Relaxed structures: Fm-3m KCl(100) on R3m GeTe(11-20)

4 cells of KCl(100) on 3 of GeTe(11-20), with [011] along [1-10-1]; the film is strained by +3.1% and −3.2% in the plane and +0.3% along its normal. The learned potential PET-MAD placed the film on the substrate, for up to three pairs of terminations. DFT then relaxed up to 6 Å on each side of the interface, with the rest of the substrate held and the rest of the film rigid, and the same atoms of each slab alone.

The interface (24 Cl, 33 Ge, 24 K and 33 Te atoms), relaxed in r2SCAN+rVV10:
114
Lattice="4.3195 0 0 0.843 18.0058 0 0 0 53.76" pbc="T T F"
Te 4.105 2.761 6.903
Te 4.386 8.762 6.903
Te 4.667 14.764 6.903
Ge 4.02 0.068 7.172
Ge 4.301 6.07 7.172
Ge 4.582 12.072 7.172
Ge 2.08 2.937 8.783
Ge 2.361 8.939 8.783
Ge 2.642 14.941 8.783
Te 2.084 5.783 8.976
Te 2.365 11.785 8.976
Te 2.646 17.787 8.976
Ge 4.233 0.078 11.248
Te 4.142 2.795 11.169
Ge 4.514 6.08 11.248
Te 4.423 8.796 11.169
Ge 4.795 12.082 11.248
Te 4.704 14.798 11.169
Ge 2.281 2.988 13.233
Te 2.133 5.795 13.233
Ge 2.562 8.99 13.233
Te 2.414 11.797 13.233
Ge 2.843 14.992 13.233
Te 2.695 17.799 13.233
Te 4.152 2.794 15.321
Ge 4.582 5.989 15.321
Te 4.433 8.796 15.321
Ge 4.863 11.991 15.321
Te 4.714 14.798 15.321
Ge 5.144 17.993 15.321
Ge 2.281 2.988 17.409
Te 2.133 5.795 17.409
Ge 2.562 8.99 17.409
Te 2.414 11.797 17.409
Ge 2.843 14.992 17.409
Te 2.695 17.799 17.409
Te 4.152 2.794 19.498
Ge 4.582 5.989 19.498
Te 4.433 8.796 19.498
Ge 4.863 11.991 19.498
Te 4.714 14.798 19.498
Ge 5.144 17.993 19.498
Ge 2.281 2.988 21.586
Te 2.133 5.795 21.586
Ge 2.562 8.99 21.586
Te 2.414 11.797 21.586
Ge 2.843 14.992 21.586
Te 2.695 17.799 21.586
Ge 4.234 0.06 23.59
Ge 4.498 6.071 23.574
Ge 4.774 12.076 23.564
Te 4.127 2.773 23.669
Te 4.393 8.779 23.691
Te 4.671 14.781 23.687
Te 2.076 5.778 25.822
Te 2.351 11.772 25.834
Ge 2.1 2.921 25.919
Te 2.632 17.777 25.884
Ge 2.364 8.895 25.974
Ge 2.631 14.924 25.963
Ge 4.575 12.088 27.639
Ge 4.03 0.114 27.724
Ge 4.304 6.061 27.654
Te 4.101 2.77 27.798
Te 4.637 14.742 27.834
Te 4.369 8.73 27.859
Cl 1.355 0.622 31.038
Cl 1.584 5.212 31.107
K 4.255 16.349 31.188
K 3.611 2.926 31.251
K 3.855 7.468 31.273
Cl 1.82 9.7 31.273
K 4.071 11.9 31.293
Cl 2.018 14.12 31.263
K 1.385 0.65 34.281
Cl 3.654 2.91 34.317
K 1.605 5.175 34.305
Cl 3.865 7.408 34.348
K 2.021 14.167 34.348
Cl 4.291 16.432 34.308
K 1.817 9.676 34.358
Cl 4.079 11.92 34.37
Cl 1.39 0.662 37.45
K 3.655 2.913 37.45
Cl 1.601 5.164 37.45
K 3.866 7.414 37.45
Cl 1.812 9.665 37.45
K 4.077 11.916 37.45
Cl 2.022 14.167 37.45
K 4.288 16.417 37.45
K 1.39 0.662 40.579
Cl 3.655 2.913 40.579
K 1.601 5.164 40.579
Cl 3.866 7.414 40.579
K 1.812 9.665 40.579
Cl 4.077 11.916 40.579
K 2.022 14.167 40.579
Cl 4.288 16.417 40.579
Cl 1.384 0.659 43.707
K 3.667 2.921 43.709
Cl 1.595 5.161 43.707
K 3.877 7.423 43.709
Cl 1.806 9.662 43.707
K 4.088 11.924 43.709
Cl 2.016 14.164 43.707
K 4.299 16.426 43.709
K 1.391 0.662 46.815
Cl 3.654 2.91 46.832
K 1.602 5.164 46.815
Cl 3.865 7.412 46.832
K 1.812 9.665 46.815
Cl 4.076 11.913 46.832
K 2.023 14.167 46.815
Cl 4.287 16.415 46.832

The strained slab of Fm-3m KCl(100) alone (24 Cl and 24 K atoms), relaxed in r2SCAN+rVV10:
48
Lattice="4.3195 0 0 0.843 18.0058 0 0 0 28.8" pbc="T T F"
Cl 1.392 0.66 6.598
K 3.66 2.916 6.618
Cl 1.599 5.166 6.596
K 3.86 7.408 6.617
Cl 1.811 9.668 6.591
K 4.083 11.917 6.61
Cl 2.023 14.168 6.584
K 4.293 16.421 6.617
K 1.391 0.662 9.717
Cl 3.655 2.91 9.714
K 1.604 5.166 9.713
Cl 3.867 7.415 9.713
K 1.818 9.669 9.708
Cl 4.077 11.917 9.711
K 2.023 14.165 9.707
Cl 4.287 16.42 9.715
Cl 1.394 0.661 12.834
K 3.66 2.911 12.834
Cl 1.605 5.162 12.834
K 3.87 7.413 12.834
Cl 1.816 9.664 12.834
K 4.081 11.914 12.834
Cl 2.027 14.165 12.834
K 4.292 16.416 12.834
K 1.394 0.661 15.963
Cl 3.66 2.911 15.963
K 1.605 5.162 15.963
Cl 3.87 7.413 15.963
K 1.816 9.664 15.963
Cl 4.081 11.914 15.963
K 2.027 14.165 15.963
Cl 4.292 16.416 15.963
Cl 1.388 0.658 19.091
K 3.671 2.92 19.093
Cl 1.599 5.159 19.091
K 3.881 7.421 19.093
Cl 1.81 9.661 19.091
K 4.092 11.923 19.093
Cl 2.02 14.162 19.091
K 4.303 16.424 19.093
K 1.395 0.661 22.199
Cl 3.659 2.909 22.216
K 1.606 5.162 22.199
Cl 3.869 7.41 22.216
K 1.816 9.663 22.199
Cl 4.08 11.912 22.216
K 2.027 14.165 22.199
Cl 4.291 16.413 22.216
